Relaxed structures: amorphous Zr56La34Ti10 oxide

A learned potential made each cell by melting and quenching, and DFT then relaxed it at 0 K.

A cell of the glass, with its volume free (La12O66Ti4Zr20), relaxed in r2SCAN+rVV10:
102
Lattice="11.2255 0 0 0 11.2255 0 0 0 11.2255" pbc="T T T"
O 9.554 4.355 0.045
Ti 8.079 3.04 0.089
O 4.674 11.016 0.05
O 0.754 3.759 0.264
Zr 5.547 5.837 0.37
O 0.34 10.188 0.439
O 10.091 1.192 0.818
O 6.468 9.268 0.81
O 7.54 6.579 0.91
O 2.247 0.81 1.044
O 4.403 7.474 1.015
O 2.977 4.444 1.429
La 8.707 8.712 1.403
Ti 3.958 0.648 1.533
O 7.449 0.18 1.911
O 8.265 2.858 1.927
Zr 0.566 0.305 2.132
O 4.822 2.093 2.099
Zr 1.011 4.109 2.327
O 5.575 5.151 2.272
Ti 8.923 1.052 2.39
O 9.971 10.551 2.699
O 0.177 2.226 2.809
La 5.215 8.768 2.852
La 7.892 4.919 2.996
O 4.168 10.839 3.001
Zr 4.311 3.772 3.084
O 1.113 6.117 3.159
O 10.366 4.628 3.342
O 9.485 7.236 3.328
O 2.289 3.63 3.825
O 1.481 11.072 3.797
O 6.228 3.281 4.022
O 7.209 8.954 3.98
La 6.197 0.918 4.207
O 8.806 1.268 4.205
Ti 10.79 6.359 4.223
O 5.064 7.355 4.58
La 9.421 9.416 4.731
La 2.811 6.656 4.786
O 3.95 1.792 4.894
La 10.536 2.945 4.959
O 4.326 4.649 4.992
O 0.269 7.808 5.166
O 2.633 9.041 5.226
Zr 2.945 11.102 5.186
O 8.139 4.508 5.293
O 4.972 10.613 5.599
Zr 6.532 7.992 5.842
Zr 2.907 3.214 5.943
Zr 6.187 3.909 5.976
O 1.371 1.817 6.106
O 10.497 5.435 6.051
O 1.778 4.863 6.163
O 8.563 7.498 6.179
O 6.698 1.813 6.384
O 10.746 10.111 6.452
O 6.385 5.967 6.625
O 7.53 9.903 6.633
Zr 1.219 8.838 6.747
O 10.112 2.247 7.088
Zr 8.637 5.582 7.056
O 2.369 7.125 7.135
O 2.019 10.76 7.092
O 4.45 3.749 7.324
O 5.266 8.491 7.324
Zr 0.15 0.577 7.443
Zr 5.743 10.579 7.555
Zr 8.241 1.807 7.792
O 7.536 3.802 7.812
Zr 0.802 5.68 7.764
La 4.457 6.343 8.118
O 11.215 7.613 8.089
O 4.335 0.639 8.245
La 9.042 8.962 8.295
O 9.494 0.149 8.361
O 10.086 5.034 8.729
O 8.139 6.791 8.712
O 1.265 3.902 8.771
O 6.91 0.739 8.88
O 0.375 10.083 9.029
La 5.327 2.666 9.249
O 0.432 1.454 9.39
O 6.212 9.713 9.437
O 1.982 6.119 9.65
La 2.625 0.21 9.689
O 9.023 2.28 9.799
Zr 10.806 3.4 9.823
O 5.646 7.095 9.94
O 3.071 9.077 9.907
O 3.267 2.437 10.203
O 4.473 4.833 10.159
Zr 10.385 0.078 10.368
Zr 8.685 5.991 10.447
La 0.948 8.139 10.353
Zr 2.542 4.259 10.565
O 7.042 4.455 10.748
Zr 4.888 8.768 10.674
O 8.7 10.189 10.659
O 9.875 7.535 10.918
Zr 6.86 11.082 10.901
O 6.677 1.862 11.149

A cell of the glass, with its volume free (La12O64Ti3Zr20), relaxed in r2SCAN+rVV10:
99
Lattice="11.0524 0 0 0 11.0524 0 0 0 11.0524" pbc="T T T"
Zr 3.901 3.775 0.11
O 4.788 1.886 0.219
O 5.844 4.692 0.165
O 9.251 8.001 0.218
Ti 7.516 3.907 0.515
O 4.821 10.329 0.514
O 7.487 0.356 0.642
Zr 3.107 0.499 0.966
Zr 9.829 6.292 1.146
O 0.41 5.158 1.27
O 0.472 7.782 1.313
Zr 0.245 9.805 1.318
O 10.524 0.844 1.413
O 8.866 2.853 1.413
O 2.684 2.548 1.562
O 3.643 5.039 1.716
Zr 6.015 0.948 1.919
La 0.382 2.966 1.944
O 3.674 7.925 1.871
O 7.942 5.304 2.007
Zr 1.974 6.564 1.969
La 5.662 6.42 2.071
O 6.477 2.872 2.186
O 7.106 8.326 2.174
O 1.81 10.654 2.324
O 9.711 9.701 2.55
O 4.233 0.667 2.801
O 9.831 6.646 3.156
Zr 7.92 3.847 3.474
Zr 8.631 8.153 3.491
O 6.904 0.317 3.636
La 3.635 3.418 3.628
O 1.825 5.19 3.742
O 9.901 3.127 3.773
O 1.802 7.885 3.771
La 9.275 0.534 3.902
O 6.009 4.789 3.915
La 3.571 9.519 3.866
O 4.469 7.066 4.298
O 1.506 2.566 4.736
O 7.329 7.4 4.897
O 7.438 2.523 5.04
Zr 2.587 6.556 5.148
O 9.378 9.214 5.051
O 4.525 2.159 5.343
O 8.495 4.782 5.349
La 10.958 4.455 5.437
Zr 5.87 6.161 5.43
Zr 6.118 0.904 5.521
O 2.166 10.8 5.458
O 10.736 0.696 5.704
O 5.298 10.107 5.845
Ti 1.483 1.27 6.01
O 3.645 4.95 5.99
La 0.487 8.983 5.99
O 0.857 6.52 6.248
O 2.961 8.327 6.197
O 7.974 0.231 6.299
Ti 7.743 3.668 6.599
O 6.074 4.597 6.801
La 7.632 8.922 6.817
Zr 4.398 3.351 7.099
O 5.733 7.373 7.111
O 6.08 2.046 7.375
O 2.557 2.369 7.363
O 9.197 2.758 7.383
Zr 9.525 0.654 7.524
Zr 4.377 9.068 7.52
O 9.84 9.61 7.673
O 0.399 4.183 7.924
O 0.587 0.826 8.016
O 8.178 5.03 7.993
O 3.312 10.498 8.441
O 0.981 8.545 8.527
O 6.032 9.811 8.633
La 1.863 6.214 8.791
O 3.836 7.659 8.939
O 8.11 7.875 8.898
Zr 1.335 2.639 9.036
O 4.471 4.031 9.025
La 6.202 6.01 9.029
Zr 9.681 4.397 9.057
O 8.495 0.435 9.237
Zr 1.499 10.424 9.248
La 6.038 0.943 9.401
O 10.626 6.293 9.438
Zr 10.039 8.27 9.361
O 10.521 2.679 10.047
O 7.695 2.777 10.138
O 2.144 4.057 10.163
O 2.011 1.183 10.331
O 10.68 10.119 10.383
O 8.71 5.13 10.741
O 5.659 7.455 10.914
Zr 3.785 8.351 10.917
Zr 9.18 1.347 10.992
O 2.497 6.771 10.967
La 7.229 9.113 10.997
O 2.221 9.758 11.046

A cell of the glass, with its volume free (La12O66Ti4Zr20), relaxed in r2SCAN+rVV10:
102
Lattice="11.1759 0 0 0 11.1759 0 0 0 11.1759" pbc="T T T"
Zr 8.212 4.123 0.082
Zr 4.466 4.458 0.15
O 9.92 8.182 0.693
O 10.25 10.862 0.772
Zr 3.112 1.036 0.969
La 1.031 4.024 1.055
O 8.23 5.83 1.111
O 7.162 8.243 1.056
Zr 8.569 9.781 1.081
O 6.793 10.892 1.146
O 0.728 6.464 1.165
Zr 2.855 7.121 1.207
O 3.605 9.353 1.257
Zr 6.656 1.715 1.513
O 3.123 5.158 1.511
Ti 5.523 9.021 1.475
O 8.521 2.737 1.586
O 5.579 3.593 1.698
La 0.746 9.558 1.654
O 4.93 7.236 1.82
O 4.786 1.055 2.015
Zr 9.865 6.623 2.102
O 2.772 2.617 2.461
O 2.051 0.109 2.717
O 0.036 2.106 2.72
O 10.545 4.803 2.694
O 2.252 7.891 3.077
O 5.74 9.516 3.213
O 8.724 10.07 3.175
La 6.465 6.161 3.26
Zr 9.617 3.19 3.395
O 10.89 8.038 3.366
O 8.49 7.265 3.482
O 6.653 2.015 3.603
Zr 4.577 2.598 3.574
La 3.563 9.763 3.899
Zr 1.616 1.843 3.971
O 8.055 4.446 3.967
O 4.291 0.814 4.502
O 5.457 4.239 4.626
Zr 9.372 8.769 4.629
Zr 1.131 7.348 4.737
La 6.806 11.174 4.758
O 3.115 3.09 5.026
O 1.987 5.533 5.005
O 4.806 6.842 5.002
O 8.794 2.208 5.085
O 0.175 3.196 5.072
Ti 7.215 3.338 5.287
O 1.497 0.504 5.511
Zr 3.827 5.059 5.687
O 10.769 6.007 5.682
O 2.582 8.431 5.826
O 0.022 8.831 5.801
O 8.802 10.442 5.894
O 5.099 9.877 5.977
O 8.445 7.717 6.119
La 10.474 1.057 6.264
O 6.231 2.087 6.273
Ti 0.702 4.484 6.336
O 7.564 4.508 6.718
La 3.648 0.56 6.755
Zr 4.822 8.027 6.76
Zr 8.981 5.976 6.953
O 2.386 4.633 7.323
O 4.474 6.027 7.381
Zr 1.302 8.903 7.499
O 0.754 2.797 7.599
O 10.523 4.831 7.784
O 6.358 8.071 7.996
La 8.304 9.392 7.962
O 1.247 7.028 8.116
O 3.827 2.074 8.256
O 9.81 1.309 8.404
O 3.503 8.342 8.41
O 6.303 0.137 8.463
La 6.169 2.904 8.522
O 2.108 10.53 8.471
O 10.745 9.244 8.58
O 8.802 6.849 8.769
Zr 3.054 6.201 8.86
Zr 2.369 3.173 9.025
Zr 10.351 3.227 9.044
O 8.363 3.414 9.34
O 4.139 4.33 9.288
La 11.12 0.038 9.858
O 1.67 5.03 9.938
La 10.986 6.829 9.996
O 0.664 2.385 10.203
La 6.634 7.158 10.176
Zr 3.322 9.652 10.17
O 8.005 10.074 10.204
Ti 6.253 11.045 10.191
O 6.403 4.808 10.517
O 5.383 9.229 10.528
O 4.31 0.267 10.57
O 4.115 6.527 10.624
O 6.554 1.821 10.666
O 10.177 4.533 10.774
O 1.903 8.211 10.781
O 3.121 2.823 11.081
O 1.853 10.906 11.167

A cell of the glass, with its volume free (La12O64Ti3Zr20), relaxed in r2SCAN+rVV10:
99
Lattice="11.1732 0 0 0 11.1732 0 0 0 11.1732" pbc="T T T"
O 9.925 0.826 0.202
O 6.765 5.418 0.289
Zr 8.822 10.297 0.446
Zr 8.729 4.501 0.746
La 5.842 1.115 0.791
O 10.782 5.609 0.936
O 4.616 3.241 0.964
Zr 2.568 9.49 0.998
Zr 1.637 5.607 1.219
O 1.915 3.49 1.394
O 1.268 7.764 1.393
Ti 5.719 4.568 1.519
Zr 10.188 7.598 1.534
O 4.092 10.902 1.498
O 7.2 3.246 1.642
La 0.528 1.215 1.662
O 3.851 5.645 1.74
O 10.432 9.777 1.762
O 7.879 0.176 1.995
O 9.708 3.229 1.979
O 5.909 7.629 2.06
O 8.709 6.067 2.175
O 8.386 8.661 2.286
O 1.652 10.459 2.698
O 3.43 8.711 2.768
Zr 8.346 1.919 3.047
Zr 4.431 6.862 3.249
O 10.174 0.879 3.315
O 6.006 5.218 3.26
O 1.436 5.383 3.297
O 3.249 1.707 3.385
Zr 2.464 3.526 3.513
Zr 7.473 7.224 3.46
Zr 3.558 10.975 3.486
O 10.747 7.482 3.606
Zr 9.349 10.041 3.616
La 10.299 4.782 3.772
Zr 1.436 8.624 3.831
O 6.525 1.884 4.014
O 0.769 2.903 4.3
O 2.917 7.298 4.571
O 8.867 3.091 4.703
O 5.143 10.631 4.667
O 8.399 0.249 4.841
O 5.803 7.421 4.753
O 8.458 8.524 4.847
O 11.029 9.848 4.786
O 3.444 4.576 4.925
O 8.403 6.016 4.997
O 2.459 9.977 5.103
La 6.528 3.905 5.269
La 10.475 1.534 5.636
Zr 6.576 0.465 5.694
Zr 10.062 7.448 5.721
Zr 2.047 5.843 5.803
O 11.15 5.432 5.939
O 0.961 7.771 5.94
La 4.304 8.9 6.099
O 5.449 2.05 6.457
Zr 0.896 9.735 6.787
O 6.566 9.68 6.803
O 5.644 5.393 6.874
La 7.107 7.223 6.93
O 10.036 9.063 7.028
O 0.829 0.507 7.149
O 3.417 6.896 7.053
O 7.687 0.922 7.546
O 9.322 6.686 7.582
O 2.086 5.05 7.721
O 2.757 9.438 7.723
O 10.034 2.485 7.946
O 7.215 3.564 7.872
Ti 4.267 5.436 7.998
La 10.97 4.82 8.331
O 5.244 0.078 8.448
Zr 5.587 2.16 8.477
Zr 7.161 10.414 8.677
Ti 8.378 2.69 8.818
O 4.287 3.755 8.867
O 7.51 8.313 8.934
O 0.511 9.416 8.893
Zr 9.842 8.269 8.964
La 2.262 7.486 9.14
O 4.793 6.609 9.245
La 3.055 11.111 9.292
La 11.016 0.644 9.355
O 0.047 6.827 9.408
O 9.123 10.362 9.462
O 7.11 1.818 9.915
O 1.602 2.21 9.935
O 9.144 3.995 10
O 4.31 1.649 10.177
O 2.35 5.281 10.534
Zr 3.068 3.317 10.63
O 3.623 8.912 10.555
O 6.801 10.193 10.817
La 6.031 7.805 10.908
O 9.281 8.23 11.016
O 1.551 10.878 11.148

A cell of the glass, with its volume free (La12O64Ti4Zr19), relaxed in r2SCAN+rVV10:
99
Lattice="11.1431 0 0 0 11.1431 0 0 0 11.1431" pbc="T T T"
O 6.798 7.629 0.004
Ti 6.424 9.429 0.041
Zr 7.788 3.912 0.199
Zr 11.02 5.511 0.278
O 1.659 6.735 0.396
O 5.167 11.136 0.381
O 2.747 9.424 0.687
Zr 3.006 5.232 0.869
O 7.974 10.016 0.864
O 9.565 4.228 1.226
O 1.268 4.284 1.197
O 10.162 7.002 1.165
Zr 5.565 1.708 1.368
O 6.878 5.312 1.433
La 1.371 1.902 1.477
O 10.126 0.642 1.619
Zr 5.676 6.925 1.651
O 5.484 9.029 1.69
La 0.109 9.06 1.712
O 7.508 2.396 1.827
O 3.66 1.54 1.951
Zr 3.808 10.467 2.118
O 3.999 5.948 2.514
O 1.729 10.885 2.606
Zr 9.337 2.13 2.705
La 8.799 6.018 2.926
O 5.728 0.351 3.065
O 0.007 2.76 3.184
La 7.578 9.881 3.177
O 9.407 8.346 3.262
O 6.714 7.367 3.361
O 1.09 8.265 3.827
O 3.589 9.383 3.78
O 8.953 3.83 4.173
O 8.69 1.013 4.309
O 10.92 5.956 4.261
La 3.036 7.074 4.418
O 10.773 10.182 4.43
Zr 1.75 10.253 4.562
Zr 11.044 4.052 4.902
O 3.175 0.699 4.989
O 1.751 3.256 4.956
Zr 10.418 8.032 5.001
O 5.578 5.512 5.371
O 8.599 6.872 5.427
Zr 6.554 7.335 5.449
O 6.807 9.459 5.355
La 5.352 0.566 5.504
Zr 8.149 2.703 5.675
O 6.153 2.813 5.887
Zr 10.095 0.246 5.965
O 0.972 0.417 5.994
Ti 2.169 1.913 6.017
O 4.593 7.946 5.96
O 10.295 2.362 6.096
O 2.18 8.945 6.244
O 2.969 5.521 6.306
Ti 4.536 4.413 6.395
O 9.651 9.411 6.538
O 3.662 2.788 6.66
O 8.046 0.898 6.883
O 0.114 4.777 6.86
O 11.078 7.336 6.958
O 8.478 3.885 7.256
Ti 3.662 8.801 7.267
O 4.913 10.227 7.431
O 6.911 7.365 7.513
La 7.495 9.708 7.665
Zr 1.528 6.032 7.765
La 8.999 6.114 7.81
O 1.715 1.899 8.001
O 4.918 4.401 8.185
O 10.649 11.138 8.171
O 3.438 7.276 8.37
Zr 10.852 8.937 8.375
O 4.868 1.546 8.48
La 10.701 3.091 8.493
La 6.85 2.676 8.577
O 1.921 4.479 8.939
O 2.695 9.912 8.898
Zr 3.344 2.94 9.036
O 9.139 8.428 9.011
O 1.08 7.58 9.173
La 5.664 6.474 9.294
Zr 1.284 0.308 9.37
Zr 4.536 10.971 9.469
O 7.422 4.957 9.639
O 10.414 5.213 9.558
O 6.842 10.734 9.663
O 4.9 8.941 9.904
O 8.762 2.467 10.001
O 2.997 1.134 10.192
Zr 2.777 8.128 10.313
O 0.301 1.664 10.449
O 0.191 9.938 10.364
La 9.262 0.262 10.6
O 6.131 2.733 10.863
O 3.678 3.762 10.889
O 4.195 6.702 11.131

A cell of the glass, with its volume free (La12O64Ti3Zr20), relaxed in r2SCAN+rVV10:
99
Lattice="10.98 0 0 0 10.98 0 0 0 10.98" pbc="T T T"
O 1.376 6.085 0.15
O 6.277 1.184 0.323
La 4.695 2.845 0.34
O 1.378 1.693 0.398
Zr 10.58 2.607 0.504
La 1.409 8.418 0.584
O 6.625 4.598 0.669
O 7.882 9.964 0.786
O 9.601 4.425 0.995
O 8.811 1.688 1.256
O 8.075 7.283 1.439
O 10.81 10.266 1.395
La 5.236 10.512 1.633
O 2.922 9.684 1.879
Zr 7.824 3.667 1.996
O 3.836 4.315 2.03
La 5.408 6.191 2.246
O 10.951 7.22 2.245
O 3.846 1.511 2.265
O 3.011 7.055 2.259
La 1.516 5.317 2.439
Zr 9.094 10.615 2.356
La 1.677 0.561 2.532
O 0.394 2.868 2.498
O 5.509 8.442 2.46
O 6.147 2.794 2.869
Zr 9.213 6.867 3.127
O 7.191 0.067 3.225
O 7.661 5.25 3.206
O 9.077 8.969 3.585
Zr 4.102 3.005 3.657
Zr 3.323 8.477 3.685
O 10.298 0.691 3.839
O 8.6 2.79 3.823
O 10.428 5.197 3.879
Ti 10.362 2.555 3.965
O 2.64 4.319 4.444
O 1.891 9.969 4.449
O 4.543 10.048 4.389
Zr 6.893 1.612 4.564
O 4.812 7.174 4.581
O 2.389 1.717 4.691
O 5.311 4.643 4.708
La 6.682 8.9 4.71
O 4.933 1.765 5.144
O 8.011 6.874 5.081
O 2.294 7.269 5.075
La 10.507 9.805 5.429
O 10.948 3.196 5.547
Zr 7.171 5.025 5.534
Zr 3.692 5.746 5.619
Zr 3.334 0.047 5.678
Ti 10.796 5.365 5.652
O 10.73 7.22 5.818
O 7.028 0.164 5.898
O 7.329 3.013 6.144
Zr 1.996 3.059 6.293
O 9.243 4.982 6.518
O 1.477 5.277 6.529
O 8.522 9.279 6.616
O 3.697 4.038 6.921
Zr 1.543 7.626 7.038
O 2.563 9.509 6.974
O 10.245 0.566 7.087
O 6.18 8.318 7.142
O 2.823 1.391 7.34
O 4.859 10.858 7.285
O 6.636 5.584 7.425
O 3.544 6.818 7.444
La 8.813 7.228 7.543
La 5.231 2.308 7.593
La 9.371 2.786 7.674
O 0.021 8.896 7.688
Zr 6.921 10.198 7.701
O 0.812 2.852 7.917
O 7.366 1.095 8.531
O 0.464 6.445 8.598
Zr 5.108 7.666 8.741
Zr 10.451 10.498 8.703
Zr 3.489 10.264 8.794
O 8.848 4.987 9.235
La 2.604 5.349 9.154
O 8.51 9.85 9.335
O 1.37 10.762 9.329
Zr 1.867 1.889 9.413
O 6.219 3.311 9.365
O 5.501 9.572 9.41
O 3.288 3.284 9.548
O 3.162 8.355 9.544
Zr 6.815 5.112 9.583
O 7.182 7.347 9.667
O 9.861 1.42 9.805
O 4.897 5.961 9.862
O 3.719 0.837 9.993
O 0.46 3.818 10.132
Zr 10.495 5.67 10.29
Zr 7.923 0.675 10.438
O 9.905 7.73 10.437
Ti 8.241 8.261 10.889
